Relaxed structures from a DFT study of the aqueous cleavage of the Si-H bond of Si(SiH3)(PH2)(OH)-H (a cluster model of silicon with phosphorus) by OH⁻; 3 further explicit waters

They can include metastable forms and fragments. Learned potentials proposed many of the starting structures.

The reactants' complex (14 H, 5 O, 1 P and 2 Si atoms, charge -1, singlet), relaxed in B3LYP-D4 in a continuum of water:
22
pbc="F F F"
O 0.302 -0.207 0.158
Si 0.215 1.392 0.352
Si 0.674 2.568 -1.637
P -1.862 1.998 1.103
H 1.14 1.905 1.415
O 0.932 -1.17 -2.235
O 1.853 -1.749 1.619
O -1.856 -1.712 0.394
O -0.297 -3.55 1.854
H 0.152 -1.027 -2.789
H -0.308 2.202 -2.698
H 2.035 2.301 -2.185
H 0.566 4.04 -1.422
H -1.622 3.399 1.033
H -2.507 1.926 -0.162
H 0.679 -0.8 -1.34
H 2.561 -2.06 1.036
H 1.3 -1.129 1.051
H -1.062 -1.102 0.304
H -2.479 -1.227 0.955
H 0.525 -3.011 1.826
H -0.94 -2.986 1.368

The products' complex (14 H, 5 O, 1 P and 2 Si atoms, charge -1, singlet), relaxed in B3LYP-D4 in a continuum of water:
22
pbc="F F F"
O -1.228 0.324 1.076
Si -0.635 -0.183 -0.401
Si -1.11 -2.489 -0.461
P -1.877 0.94 -1.965
H 1.57 -1.565 3.003
O 0.91 0.148 -0.648
O 1.644 2.582 -0.068
O -0.549 2.958 1.503
O 2.698 -1.762 -0.335
H -1.058 1.276 1.289
H -2.57 -2.757 -0.313
H -0.414 -3.263 0.607
H -0.693 -3.073 -1.768
H -1.479 0.144 -3.074
H -3.098 0.243 -1.752
H 2.014 -1.032 -0.443
H 1.638 3.095 -0.889
H 1.388 1.638 -0.339
H -1.17 3.553 1.057
H 0.256 2.941 0.921
H 1.125 -1.705 2.402
H 2.636 -2.014 0.597

An intermediate (14 H, 5 O, 1 P and 2 Si atoms, charge -1, singlet), relaxed in B3LYP-D4 in a continuum of water:
22
pbc="F F F"
O 0.842 1.385 1.162
Si 0.917 -0.206 0.543
Si 0.45 -0.688 -1.713
P 3.312 0.103 -0.188
H 1.469 -1.285 1.418
O -0.781 -0.5 1.054
O -2.873 0.716 -0.167
O -1.644 -3.031 0.47
O -1.149 2.953 -0.062
H 1.685 1.853 1.07
H -0.988 -0.826 -2.093
H 1.116 -1.965 -2.103
H 1.023 0.37 -2.595
H 3.835 0.514 1.073
H 3.3 1.421 -0.734
H -0.939 -0.36 2.002
H -2.122 0.226 0.262
H -2.933 0.339 -1.058
H -0.931 -3.622 0.752
H -1.321 -2.125 0.701
H -0.426 2.461 0.387
H -1.841 2.267 -0.181

An intermediate (14 H, 5 O, 1 P and 2 Si atoms, charge -1, singlet), relaxed in B3LYP-D4 in a continuum of water:
22
pbc="F F F"
O 0.183 2.12 -0.118
Si 1.451 1.08 -0.214
Si 1.035 -0.627 -1.781
P 3.263 2.318 -0.778
H -1.781 1.362 0.981
O -2.815 -0.487 -0.315
O 1.815 0.41 1.255
O -0.494 -0.333 2.41
O -1.626 -2.524 1.076
H -0.693 1.787 0.341
H -0.098 -1.509 -1.388
H 2.241 -1.487 -1.944
H 0.714 -0.048 -3.116
H 4.092 1.195 -1.053
H 2.861 2.495 -2.131
H -2.478 -0.418 -1.221
H -2.11 -1.861 0.52
H 1.025 0.049 1.748
H -0.829 -1.184 2.044
H -1.043 0.35 1.928
H -2.397 0.293 0.174
H -2.315 -2.98 1.582
